Relaxed structures: amorphous Ga71Sn29 oxide

A learned potential made each cell by melting and quenching, and DFT then relaxed it at 0 K.

A cell of the glass, with its volume free (Ga28O64Sn11), relaxed in r2SCAN+rVV10:
103
Lattice="10.8433 0 0 0 10.8433 0 0 0 10.8433" pbc="T T T"
O 4.028 7.343 0.233
Ga 1.21 7.959 0.285
O 9.355 0.476 0.494
Ga 9.957 4.125 0.637
O 8.029 8.403 0.661
O 9.103 5.76 0.913
Ga 0.304 1.168 1.009
O 5.821 3.834 0.959
Sn 5.113 5.747 1.043
Ga 4.076 9.113 0.986
O 2.277 9.376 0.956
Ga 7.794 1.061 1.386
O 2.064 2.464 1.579
Sn 4.092 2.783 1.731
O 3.569 4.769 1.717
O 10.268 2.664 1.76
O 0.442 5.037 1.899
O 6.713 6.597 1.919
O 0.419 7.817 1.974
Ga 6.977 8.627 2.177
Ga 10.133 6.416 2.339
O 0.489 0.013 2.445
O 4.426 0.848 2.372
O 5.139 8.94 2.443
O 7.574 2.455 2.501
O 7.617 10.388 2.51
Ga 1.496 9.248 2.713
Sn 0.979 3.424 3.017
O 2.893 7.76 3.132
O 9.017 6.321 3.744
Ga 7.152 6.169 3.751
O 4.603 2.99 3.913
O 5.23 6.056 3.925
Ga 4.648 7.87 3.916
Ga 8.528 2.918 3.963
O 2.238 4.648 4.003
O 7.124 8.219 4.015
Ga 2.014 6.461 4.055
Sn 4.634 1.001 4.297
O 1.373 2.019 4.353
O 10.157 3.882 4.354
Sn 0.218 0.469 4.532
O 1.54 9.636 4.504
Sn 7.986 10.169 4.518
O 9.062 1.196 4.638
O 7.454 4.4 4.631
O 9.886 9.549 4.61
O 0.391 6.875 4.812
Sn 4.093 4.623 4.986
O 6.181 0.088 5.106
Sn 9.856 5.505 5.514
O 3.12 6.344 5.551
O 4.682 8.546 5.604
Ga 0.35 8.596 5.634
O 3.555 0.495 5.777
O 8.234 6.427 6.356
Ga 7.193 4.81 6.488
O 5.428 4.914 6.506
O 7.82 9.678 6.516
O 0.674 0.148 6.554
O 3.217 3.77 6.609
Ga 5.785 9.6 6.732
Ga 3.533 7.563 6.829
O 1.858 8.5 6.911
O 8.697 3.894 6.97
O 0.322 5.332 7.199
O 10.197 8.157 7.227
Sn 2.656 10.485 7.258
Ga 1.638 3.967 7.493
O 0.394 2.626 7.667
Ga 8.324 7.938 7.669
O 6.428 8.045 7.854
O 4.1 9.13 7.939
Ga 7.869 0.025 8.034
O 6.063 0.246 8.009
Ga 4.373 4.467 8.103
Ga 0.255 0.834 8.307
O 4.025 6.412 8.261
O 9.233 1.192 8.36
Ga 0.603 8.609 8.524
O 3.439 0.991 8.569
Sn 9.498 3.192 8.6
O 5.869 3.601 8.741
O 1.357 10.246 8.844
Ga 10.665 6.021 8.91
O 8.429 9.445 8.998
O 2.714 3.918 9.068
O 8.919 6.654 9.071
Sn 5.079 7.808 9.312
O 1.296 7.036 9.473
Ga 5.085 0.587 9.629
Ga 2.583 2.194 9.782
O 10.728 4.38 9.759
O 0.818 1.608 10.096
O 6.239 6.302 10.176
Ga 6.589 3.086 10.317
O 8.448 3.419 10.294
O 10.661 8.818 10.294
O 5.095 9.665 10.389
O 6.702 1.223 10.638
O 4.136 1.901 10.735
Ga 7.963 6.701 10.705
Ga 9.11 9.65 10.675

A cell of the glass, with its volume free (Ga28O64Sn11), relaxed in r2SCAN+rVV10:
103
Lattice="10.7353 0 0 0 10.7353 0 0 0 10.7353" pbc="T T T"
Sn 5.64 10.613 0.046
O 7.339 9.071 0.13
O 1.153 7.626 0.214
O 9.954 10.115 0.219
O 10.656 5.291 0.387
O 6.728 6.261 0.356
Ga 0.669 3.568 0.515
Sn 8.614 5.47 0.454
O 4.046 6.401 0.474
O 7.391 1.003 0.74
Ga 8.353 2.55 0.735
O 4.689 3.482 0.776
Ga 5.392 5.185 1.049
Sn 1.073 9.639 0.976
O 2.185 4.425 1.198
O 3.06 9.628 1.272
Ga 8.555 10.359 1.321
O 10.13 2.52 1.356
Ga 3.945 8.04 1.4
Ga 1.493 6.23 1.488
Ga 7.176 7.741 1.569
O 7.668 3.997 1.696
O 5.151 0.298 1.895
O 1.566 0.809 1.948
O 8.516 6.478 2.202
O 5.54 7.988 2.43
O 8.224 8.963 2.461
Ga 3.27 0.248 2.613
Sn 3.373 3.577 2.635
O 2.723 7.221 2.587
O 0.511 9.177 2.795
O 9.301 0.466 2.891
Ga 0.123 1.6 2.927
O 5.281 4.815 2.917
O 0.508 6.217 3.059
O 1.361 3.03 3.292
Ga 5.911 1.232 3.351
O 4.102 1.896 3.424
Ga 7.007 4.293 3.449
Ga 1.323 7.869 3.744
Ga 9.544 6.301 3.792
O 3.791 9.728 3.924
O 7.119 2.518 3.996
O 6.708 10.477 4.041
O 2.902 4.821 4.15
Sn 8.733 9.691 4.217
Sn 5.549 8.776 4.355
O 8.149 5.212 4.583
O 10.087 2.054 4.729
Ga 1.21 4.161 4.75
O 9.999 7.948 4.652
O 1.94 0.524 5.06
O 7.384 8.261 5.06
O 10.619 5.332 5.283
Ga 8.349 2.044 5.39
Ga 4.193 5.315 5.368
O 5.238 6.854 5.392
O 1.958 8.306 5.542
Ga 3.069 9.999 5.69
O 9.93 10.285 5.76
O 5.131 3.883 5.922
Ga 0.56 1.251 5.954
O 4.871 9.409 6.162
O 1.253 3.084 6.299
O 7.448 0.839 6.358
Ga 6.897 7.071 6.467
Sn 9.095 5.091 6.553
O 2.653 5.45 6.632
Sn 10.15 8.509 6.663
O 8.819 3.138 6.932
O 8.845 7.053 6.929
Ga 2.295 7.212 7.002
O 7.174 5.352 7.24
Ga 5.865 4.127 7.546
O 3.209 10.273 7.662
O 0.619 0.844 7.767
Sn 1.685 4.115 7.942
O 0.719 7.605 7.899
Ga 7.288 1.209 8.099
O 3.736 7.492 8.117
O 6.583 7.984 8.089
O 10.421 4.852 8.15
Sn 4.915 9.163 8.166
O 9.291 9.364 8.336
O 3.131 2.779 8.436
O 6.182 2.639 8.624
Ga 9.655 3.088 8.712
Sn 2.441 0.923 8.829
O 6.268 10.601 8.844
O 4.822 4.762 9.011
O 8.93 1.377 9.076
Ga 10.254 0.012 9.163
Ga 8.013 8.325 9.244
O 1.968 5.599 9.279
Ga 3.742 6.189 9.42
O 0.707 2.884 9.508
Ga 0.287 6.627 9.548
Ga 4.605 2.923 9.714
O 9.13 6.935 9.836
O 1.319 10.452 9.868
O 8.531 3.786 10.047
O 4.093 1.125 10.107
O 4.701 8.942 10.199

A cell of the glass, with its volume free (Ga26O61Sn11), relaxed in r2SCAN+rVV10:
98
Lattice="10.6939 0 0 0 10.6939 0 0 0 10.6939" pbc="T T T"
Sn 7.108 3.086 0.276
O 1.839 8.978 0.304
Ga 3.616 2.487 0.361
Ga 5.608 0.431 0.632
Sn 8.244 10.031 0.787
O 10.194 10.693 0.825
O 7.387 1.155 0.903
O 1.914 1.778 1.021
O 0.556 4.182 1.131
Sn 3.783 6.009 1.208
O 4.379 8.06 1.211
O 3.472 4.065 1.424
O 8.051 4.407 1.417
Ga 9.761 5.231 1.545
O 6.447 9.575 1.586
O 10.449 7.257 1.677
O 4.351 1.12 1.764
Ga 1.365 8.169 1.942
Ga 1.119 2.82 2.267
Ga 5.927 7.892 2.346
O 7.681 6.978 2.392
O 6.114 3.246 2.471
O 5.309 6.056 2.581
Ga 10.391 0.136 2.735
O 2.494 6.912 2.71
O 8.947 9.654 2.829
O 1.305 9.851 2.825
O 10.523 1.857 3.142
Sn 7.055 4.989 3.054
O 9.442 5.02 3.365
Sn 4.862 2.034 3.467
Ga 8.326 8.13 3.689
O 1.745 3.697 3.793
O 3.084 1.276 4.152
O 6.485 8.432 4.159
Ga 0.148 4.51 4.342
Ga 2.966 7.355 4.495
O 3.826 9.127 4.537
Ga 2.23 10.157 4.459
O 5.894 0.713 4.692
O 7.827 2.717 4.984
O 6.827 5.37 4.977
O 1.444 8.373 4.995
O 4.943 3.219 5.177
O 8.973 7.321 5.165
O 1.079 0.538 5.51
Sn 2.016 2.383 5.464
O 0.543 5.832 5.522
O 3.881 6.299 5.535
Sn 5.588 9.565 5.486
O 0.145 3.306 5.803
Ga 6.371 2.146 5.913
Ga 5.154 5.112 5.923
Ga 9.093 2.853 6.221
Sn 0.025 7.643 6.211
Ga 7.942 6.088 6.377
O 2.51 4.022 6.599
O 9.95 9.403 6.816
O 8.678 4.457 7.14
Ga 1.028 4.969 7.104
O 7.096 9.355 7.106
O 4.815 10.397 7.107
Ga 0.394 0.152 7.207
O 9.541 1.357 7.171
O 2.929 1.58 7.222
O 6.292 6.382 7.217
O 1.306 6.804 7.63
O 6.691 1.747 7.652
O 4.954 4.231 7.651
O 9.103 6.949 7.668
O 1.736 9.65 7.815
Ga 3.489 3.179 7.963
Ga 3.314 10.546 8.143
Ga 6.388 0.051 8.206
Sn 8.685 8.806 8.293
O 0.297 4.317 8.664
Ga 5.821 5.465 8.742
O 3.697 8.53 8.817
O 0.41 0.877 9.038
Ga 9.33 1.416 8.992
Ga 9.038 4.58 8.996
Sn 1.83 7.959 9.149
O 8.277 10.602 9.279
O 10.531 8.488 9.403
O 2.8 3.492 9.625
O 7.176 4.604 9.575
O 5.734 9.991 9.811
O 3.228 0.575 9.864
O 8.917 2.873 9.934
O 5.041 6.39 10.127
Ga 4.909 8.306 10.137
Ga 1.366 4.576 10.181
O 5.38 2.254 10.332
O 8.103 8.294 10.342
O 9.664 5.696 10.385
O 2.141 6.291 10.467
Sn 1.385 0.214 10.627
Ga 9.728 7.466 10.688

A cell of the glass, with its volume free (Ga28O64Sn11), relaxed in r2SCAN+rVV10:
103
Lattice="10.5895 0 0 0 10.5895 0 0 0 10.5895" pbc="T T T"
O 9.526 2.541 0.224
O 0.387 5.387 0.155
Sn 9.89 0.502 0.259
O 4.233 3.428 0.283
O 3.114 0.906 0.611
O 8.563 5.813 0.738
Ga 1.808 6.714 0.774
Ga 7.726 2.396 0.969
Sn 6.778 6.732 1.145
O 2.755 8.383 1.128
O 8.21 0.49 1.34
Ga 9.893 4.258 1.253
Ga 4.557 4.926 1.426
O 5.972 1.566 1.542
O 1.604 2.903 1.528
O 0.235 7.561 1.605
O 2.764 5.478 1.687
O 5.015 9.564 1.677
O 0.648 0.081 1.901
O 6.397 4.759 1.92
Ga 6.709 10.259 2.138
O 8.526 3.403 2.327
O 5.067 6.745 2.305
O 7.382 8.44 2.252
Ga 2.05 1.274 2.378
Sn 3.963 8.255 2.829
Ga 0.652 8.98 2.761
O 4.124 3.726 3.031
Ga 2.085 4.247 2.968
O 0.156 4.591 2.981
Ga 5.002 2.016 3.079
O 3.549 0.972 3.491
O 8.506 6.21 3.521
Sn 7.336 4.443 3.613
O 2.152 8.412 3.705
Ga 8.281 8.042 3.771
O 9.758 9.155 3.94
O 6.542 0.129 3.99
O 1.601 2.519 3.986
O 6.403 2.693 4.108
O 9.455 1.511 4.284
Ga 10.445 3.116 4.376
O 2.862 5.519 4.407
Ga 9.883 5.643 4.65
O 4.503 8.794 4.654
Ga 4.376 4.501 4.773
Ga 7.628 1.535 4.928
O 8.719 3.901 5.011
O 6.045 5.293 4.988
O 1.458 10.567 4.989
O 7.131 8.037 5.181
Ga 2.704 1.608 5.318
O 0.223 7.155 5.39
Ga 6.043 9.541 5.438
O 0.518 4.534 5.501
Ga 2.778 9.175 5.466
Sn 10.147 10.585 5.465
O 3.978 3.085 5.83
Ga 1.774 6.09 5.795
O 8.156 10.472 5.985
O 3.668 0.166 6.133
O 8.742 5.991 6.262
Sn 6.77 6.486 6.522
O 2.506 7.743 6.652
O 7.5 2.383 6.751
O 9.99 1.357 7.028
O 1.952 2.2 6.955
Ga 8.547 4.005 7.009
O 5.099 7.311 6.952
Sn 9.679 7.604 7.046
O 0.029 9.357 7.163
O 5.9 10.109 7.257
O 2.183 5.293 7.417
Ga 8.246 0.926 7.591
Ga 3.258 3.469 7.603
O 7.805 7.968 7.701
Ga 4.253 0.357 7.843
O 7.177 4.989 7.889
Ga 0.524 2.397 8.09
O 10.05 3.95 8.118
O 4.465 4.818 8.227
Sn 3.688 6.793 8.212
O 4.196 2.036 8.616
O 10.268 6.741 8.696
Ga 0.981 9.865 8.693
O 2.831 9.85 8.761
Ga 0.885 5.191 8.884
Sn 6.694 9.161 8.936
O 8.177 0.05 9.164
O 1.827 3.491 9.154
Ga 6.003 4.49 9.23
O 0.653 0.979 9.405
O 4.863 8.207 9.45
O 2.227 6.697 9.557
O 5.411 0.087 9.752
O 6.777 2.921 9.955
O 10.435 9.196 10.082
Ga 5.217 1.903 10.299
O 5.521 5.815 10.441
O 7.66 8.047 10.356
Sn 9.617 7.319 10.528
Ga 2.567 2.653 10.579
Sn 3.828 9.635 10.565
